Relaxed surfaces of La3As2Se (Immm)

Miller indices refer to the conventional cell with roughly a = 4.3 Å, b = 6.1 Å, c = 12.9 Å. A slab's termination, or an adsorbate's site, needn't be the most stable one. Unless it was free, the lattice is the bulk crystal's, which may come from another functional.

A (010) slab (10 As, 15 La and 5 Se atoms), relaxed in PBEsol:
30
Lattice="4.3027 0 0 0 12.8986 0 0 0 27.794" pbc="T T F"
As 2.151 2.149 7.814
Se 2.151 6.449 7.765
As 2.151 10.75 7.814
La 0 0 7.898
La 0 4.235 7.952
La 0 8.663 7.952
Se 0 0 10.841
As 0 4.309 10.849
As 0 8.59 10.849
La 2.151 2.189 10.891
La 2.151 6.449 10.885
La 2.151 10.71 10.891
La 0 0 13.897
As 2.151 2.143 13.897
La 0 4.257 13.897
Se 2.151 6.449 13.897
La 0 8.642 13.897
As 2.151 10.756 13.897
La 2.151 2.189 16.903
As 0 4.309 16.945
La 2.151 6.449 16.909
As 0 8.59 16.945
La 2.151 10.71 16.903
Se 0 0 16.953
La 0 4.235 19.842
La 0 8.663 19.842
La 0 0 19.896
As 2.151 2.149 19.98
Se 2.151 6.449 20.029
As 2.151 10.75 19.98

A (010) slab with As4La6 beyond the crystal's formula (16 As, 24 La and 6 Se atoms), relaxed in PBEsol:
46
Lattice="4.3027 0 0 0 25.7973 0 0 0 24.7555" pbc="T T F"
As 2.151 2.16 7.845
Se 2.151 6.443 7.767
As 2.151 10.729 7.796
As 2.151 15.032 7.772
As 2.151 23.67 7.825
La 0 12.842 7.908
La 0 17.011 7.926
La 0 0.055 7.984
La 0 4.237 7.984
La 0 8.645 7.957
La 0 21.694 7.955
Se 0 12.885 10.841
As 0 17.196 10.802
La 2.151 19.349 10.817
As 0 21.499 10.825
Se 0 0.013 10.934
La 2.151 2.193 10.927
As 0 4.314 10.881
La 2.151 6.447 10.882
As 0 8.587 10.859
La 2.151 10.71 10.872
La 2.151 15.068 10.861
La 2.151 23.624 10.915
La 0 17.155 13.828
Se 2.151 19.335 13.822
La 0 21.521 13.841
La 0 -0.001 13.938
La 0 4.28 13.895
Se 2.151 6.463 13.914
La 0 8.638 13.884
As 2.151 10.761 13.896
La 0 12.901 13.874
As 2.151 15.034 13.874
As 2.151 23.647 13.931
As 2.151 2.152 13.954
La 2.151 2.337 16.829
La 2.151 6.506 16.847
La 2.151 10.703 16.799
La 2.151 15.111 16.771
La 2.151 19.293 16.772
La 2.151 23.451 16.8
As 0 17.188 16.91
As 0 21.475 16.931
As 0 4.316 16.983
As 0 8.619 16.96
Se 0 12.905 16.989

A (010) slab with Se2 beyond the crystal's formula (16 As, 24 La and 10 Se atoms), relaxed in PBEsol:
50
Lattice="4.3027 0 0 0 25.7973 0 0 0 27.794" pbc="T T F"
Se 2.151 6.184 7.84
Se 2.151 19.613 7.84
La 0 0 7.885
As 2.151 2.088 7.865
La 0 4.26 7.867
La 0 21.537 7.867
As 2.151 23.709 7.865
La 2.151 6.548 10.703
La 2.151 19.249 10.703
Se 0 12.899 10.796
Se 0 0 10.855
La 2.151 2.215 10.872
As 0 4.35 10.858
As 0 8.706 10.905
As 0 17.091 10.905
As 0 21.447 10.858
La 2.151 23.583 10.872
La 2.151 10.73 10.967
La 2.151 15.067 10.967
La 0 0 13.897
As 2.151 2.152 13.897
La 0 4.282 13.897
Se 2.151 6.446 13.897
La 0 8.607 13.897
As 2.151 10.759 13.897
La 0 12.899 13.897
As 2.151 15.039 13.897
La 0 17.19 13.897
Se 2.151 19.351 13.897
La 0 21.515 13.897
As 2.151 23.645 13.897
La 2.151 10.73 16.827
La 2.151 15.067 16.827
Se 0 0 16.939
La 2.151 2.215 16.922
As 0 4.35 16.936
As 0 8.706 16.889
As 0 17.091 16.889
As 0 21.447 16.936
La 2.151 23.583 16.922
Se 0 12.899 16.998
La 2.151 6.548 17.091
La 2.151 19.249 17.091
La 0 0 19.909
As 2.151 2.088 19.929
La 0 4.26 19.927
La 0 21.537 19.927
As 2.151 23.709 19.929
Se 2.151 6.184 19.954
Se 2.151 19.613 19.954

A (010) slab with As4La6 beyond the crystal's formula (10 As, 15 La and 3 Se atoms), relaxed in PBEsol:
28
Lattice="4.3027 0 0 0 12.8986 0 0 0 27.794" pbc="T T F"
As 2.151 2.156 7.822
As 2.151 10.743 7.822
La 0 0 7.934
La 0 4.146 7.97
La 0 8.752 7.97
As 0 4.306 10.849
As 0 8.593 10.849
Se 0 0 10.86
La 2.151 2.184 10.907
La 2.151 6.449 10.891
La 2.151 10.714 10.907
La 0 0 13.897
As 2.151 2.142 13.897
La 0 4.26 13.897
Se 2.151 6.449 13.897
La 0 8.638 13.897
As 2.151 10.757 13.897
Se 0 0 16.934
La 2.151 2.184 16.887
As 0 4.306 16.945
La 2.151 6.449 16.903
As 0 8.593 16.945
La 2.151 10.714 16.887
La 0 4.146 19.824
La 0 8.752 19.824
La 0 0 19.86
As 2.151 2.156 19.972
As 2.151 10.743 19.972
